Relaxed point defects in Y2ZnS4 (Pnma)

Each is one defect in a periodic cell, named by the atoms that it adds and removes. Nearby atoms may have rearranged, and its site needn't be the most stable one. Unless it was free, the lattice is the bulk crystal's, which may come from another functional.

One S vacancy (S31Y16Zn8, charge +2), loosely relaxed in r2SCAN:
55
Lattice="0 7.8917 -6.3059 0 7.8917 6.3059 13.5177 0 0" pbc="T T T"
Y 13.512 7.904 -6.219
S 9.063 7.708 -4.794
S 2.291 7.747 -4.689
S 12.635 5.899 -4.612
S 5.448 9.862 -4.566
Zn 1.29 5.856 -3.668
Y 10.339 5.915 -3.182
Y 6.889 7.924 -3.236
Y 6.755 3.967 -3.117
Y 3.265 9.602 -2.972
Zn 12.236 9.873 -2.618
S 11.108 3.723 -1.698
S 7.997 5.955 -1.74
S 0.93 9.896 -1.692
S 11.261 7.987 -1.591
S 7.728 9.91 -1.555
S 4.445 11.706 -1.642
S 7.65 1.97 -1.505
S 4.445 3.822 -1.531
S 4.705 8.019 -1.509
S 11.254 11.706 -1.542
S 1.302 5.827 -1.356
S 1.225 13.823 -1.385
Zn 5.495 1.935 -0.544
Zn 5.64 10.03 -0.505
Y 13.215 3.964 -0.231
Y 3.745 6.039 -0.14
Y 0.014 7.89 -0.1
Y 9.866 1.922 0.016
Y 9.929 9.837 0.04
Y 13.498 11.832 0.02
Y 3.639 13.821 -0.025
Zn 8.015 5.917 0.539
Zn 7.977 13.719 0.52
S 12.295 2.053 1.402
S 12.342 9.802 1.409
S 5.815 5.912 1.518
S 2.309 7.741 1.53
S 2.286 11.945 1.527
S 5.837 13.828 1.538
S 9.023 4.049 1.565
S 12.629 5.88 1.606
S 9.026 7.754 1.604
S 9.004 11.915 1.597
S 5.523 9.899 1.747
Zn 0.923 6.514 2.817
Y 6.75 3.946 3.118
Y 6.755 7.902 3.147
Y 3.158 9.897 3.133
Y 10.328 5.884 3.186
Zn 12.269 9.746 3.676
S 7.953 5.907 4.557
S 4.459 8.016 4.69
S 0.91 9.88 4.711
S 11.279 7.945 4.772

One S vacancy (S31Y16Zn8), loosely relaxed in r2SCAN:
55
Lattice="0 7.8917 -6.3059 0 7.8917 6.3059 13.5177 0 0" pbc="T T T"
S 12.592 5.929 -4.693
S 2.255 7.788 -4.739
S 9.018 7.77 -4.724
S 5.475 9.901 -4.565
Zn 1.226 5.925 -3.683
Y 6.763 7.915 -3.185
Y 6.714 3.972 -3.122
Y 10.358 5.937 -3.129
Y 3.145 9.837 -3.126
Zn 12.262 9.846 -2.599
S 7.964 5.956 -1.729
S 0.948 2.026 -1.594
S 11.242 3.84 -1.551
S 4.477 8.034 -1.595
S 0.921 9.839 -1.63
S 4.464 11.724 -1.613
S 11.247 11.709 -1.563
S 7.671 1.998 -1.502
S 4.436 3.833 -1.545
S 11.254 8.003 -1.532
S 7.686 9.881 -1.529
S 1.239 13.782 -1.526
S 1.222 5.909 -1.39
Zn 5.527 9.902 -0.552
Zn 5.495 1.983 -0.545
Y 9.923 1.97 0.029
Y 13.437 3.976 0.013
Y 3.581 5.992 -0.01
Y 9.93 9.876 0.04
Y 0.026 11.856 -0.033
Y 3.55 13.82 -0.048
Y 0.009 7.879 0.093
Zn 7.99 5.93 0.554
Zn 7.981 13.792 0.551
S 12.316 1.946 1.421
S 12.304 9.9 1.443
S 5.81 5.934 1.524
S 5.81 13.826 1.518
S 9.013 4.068 1.586
S 2.286 7.731 1.581
S 9.019 7.777 1.597
S 2.262 11.975 1.574
S 9.004 11.959 1.62
S 12.627 5.89 1.672
S 5.538 9.883 1.726
Zn 1.585 5.302 2.393
Y 3.14 9.832 3.098
Y 6.754 3.969 3.153
Y 10.386 5.913 3.154
Y 6.764 7.907 3.165
Zn 12.296 9.883 3.719
S 7.991 5.927 4.578
S 4.495 8.021 4.715
S 11.246 8.026 4.732
Y 0.022 7.868 6.236

One S vacancy (S31Y16Zn8, charge -2), loosely relaxed in r2SCAN:
55
Lattice="0 7.8917 -6.3059 0 7.8917 6.3059 13.5177 0 0" pbc="T T T"
Y 13.49 7.9 -6.294
S 2.252 7.738 -4.724
S 8.973 7.772 -4.713
S 5.457 9.864 -4.578
Zn 1.222 5.839 -3.742
Y 3.096 9.867 -3.214
Y 10.353 5.93 -3.145
Y 6.731 7.889 -3.149
Y 6.733 11.838 -3.148
Zn 12.934 9.866 -2.343
S 7.961 5.925 -1.711
S 4.496 3.829 -1.601
S 4.441 8.03 -1.608
S 11.263 7.999 -1.63
S 4.441 11.702 -1.613
S 11.268 11.729 -1.629
S 7.728 1.973 -1.496
S 11.216 3.835 -1.523
S 1.198 5.913 -1.454
S 7.692 9.863 -1.534
S 1.194 13.819 -1.457
Zn 5.544 1.974 -0.572
Zn 5.522 9.866 -0.573
Y 13.481 7.939 -0.074
Y 10.061 9.862 -0.066
Y 13.477 11.793 -0.071
Y 13.489 3.941 0.01
Y 3.532 5.925 -0.047
Y 3.526 13.803 -0.049
Y 10.044 1.975 0.122
Zn 7.957 5.936 0.579
Zn 7.955 13.786 0.578
S 12.326 9.863 1.449
S 12.398 1.974 1.545
S 5.779 5.935 1.548
S 2.266 7.83 1.485
S 2.26 11.901 1.487
S 5.778 13.793 1.546
S 2.241 4.102 1.585
S 8.979 4.062 1.598
S 12.577 5.983 1.609
S 9.016 7.788 1.575
S 9.02 11.937 1.578
S 12.583 13.75 1.616
S 5.53 9.866 1.718
Zn 1.215 6.004 2.561
Y 3.154 9.864 3.139
Y 10.354 5.911 3.168
Y 6.788 7.906 3.153
Y 6.789 11.825 3.153
Zn 12.225 9.863 3.733
S 7.959 5.914 4.593
S 4.5 8.012 4.708
S 0.904 9.865 4.652
S 11.211 8.001 4.785

One S vacancy (S31Y16Zn8, charge -1, atomic moments summing to 0.6 μB), relaxed in r2SCAN:
55
Lattice="0 7.8917 -6.3059 0 7.8917 6.3059 13.5177 0 0" pbc="T T T"
S 2.226 7.742 -4.733
S 8.962 7.77 -4.703
S 5.416 9.866 -4.564
Zn 1.189 5.857 -3.732
Y 6.696 7.895 -3.16
Y 3.024 9.864 -3.183
Y 10.367 5.956 -3.109
Zn 13.084 9.874 -2.458
S 7.947 5.941 -1.728
S 4.484 3.829 -1.604
S 4.404 8.046 -1.595
S 11.331 8.037 -1.646
S 4.401 11.686 -1.597
S 11.338 11.699 -1.647
S 7.688 1.976 -1.479
S 11.201 3.836 -1.526
S 1.211 5.925 -1.45
S 7.649 9.868 -1.535
S 1.21 13.812 -1.451
Zn 5.511 1.975 -0.551
Zn 5.492 9.865 -0.545
Y 13.489 7.962 -0.064
Y 10.02 9.87 -0.09
Y 13.491 11.772 -0.063
Y 13.47 3.957 0.001
Y 3.557 5.915 -0.037
Y 3.556 13.814 -0.037
Y 13.471 15.776 0.002
Y 9.974 1.977 0.106
Zn 7.985 5.953 0.561
Zn 7.985 13.782 0.561
S 12.362 1.976 1.474
S 5.8 5.944 1.525
S 2.256 7.815 1.505
S 12.29 9.867 1.453
S 2.254 11.917 1.507
S 5.8 13.787 1.525
S 2.222 4.097 1.573
S 8.968 4.073 1.606
S 12.555 5.984 1.599
S 9.031 7.787 1.582
S 9.036 11.949 1.583
S 12.556 13.752 1.601
S 5.526 9.866 1.734
Zn 1.189 5.981 2.574
Y 6.696 3.946 3.145
Y 3.137 9.863 3.133
Y 10.366 5.893 3.197
Y 6.785 7.907 3.153
Y 6.786 11.826 3.153
Zn 12.214 9.868 3.72
S 7.947 5.902 4.577
S 4.488 8.011 4.704
S 0.896 9.866 4.665
S 11.2 8.006 4.781

One S vacancy (S31Y16Zn8, charge +1, atomic moments summing to 0.4 μB), loosely relaxed in r2SCAN:
55
Lattice="0 7.8917 -6.3059 0 7.8917 6.3059 13.5177 0 0" pbc="T T T"
S 12.606 5.926 -4.672
S 9.041 7.748 -4.747
S 2.276 7.767 -4.742
S 5.469 9.864 -4.565
Zn 1.251 5.903 -3.698
Y 10.356 5.925 -3.153
Y 6.827 7.907 -3.196
Y 6.74 3.962 -3.117
Y 3.216 9.681 -3.043
Zn 12.245 9.866 -2.616
S 7.989 5.943 -1.732
S 0.922 9.881 -1.669
S 0.932 2.013 -1.594
S 11.211 3.8 -1.602
S 11.247 8.007 -1.566
S 4.45 11.698 -1.632
S 11.248 11.71 -1.555
S 7.663 1.976 -1.499
S 4.445 3.825 -1.537
S 4.582 7.997 -1.539
S 7.703 9.885 -1.536
S 1.237 13.805 -1.473
S 1.251 5.892 -1.403
Zn 5.495 1.955 -0.544
Zn 5.577 9.947 -0.528
Y 13.371 3.983 -0.083
Y 9.902 1.956 0.026
Y 3.63 5.984 -0.045
Y 13.516 7.903 -0.028
Y 9.924 9.861 0.044
Y 0.002 11.852 -0.012
Y 3.602 13.806 -0.041
Zn 8.001 5.917 0.549
Zn 7.985 13.766 0.549
S 12.314 1.998 1.408
S 12.319 9.863 1.423
S 5.815 5.914 1.528
S 2.284 7.773 1.534
S 2.269 11.96 1.549
S 5.825 13.819 1.533
S 9.019 4.059 1.587
S 12.605 5.916 1.622
S 9.018 7.763 1.6
S 9.01 11.941 1.615
S 5.53 9.889 1.74
Zn 1.24 5.954 2.549
Y 6.749 3.946 3.14
Y 3.153 9.876 3.129
Y 10.346 5.907 3.185
Y 6.756 7.9 3.156
Zn 12.29 9.824 3.698
S 7.966 5.913 4.577
S 4.477 8.012 4.703
S 11.256 7.999 4.751
Y 0.007 7.89 6.296
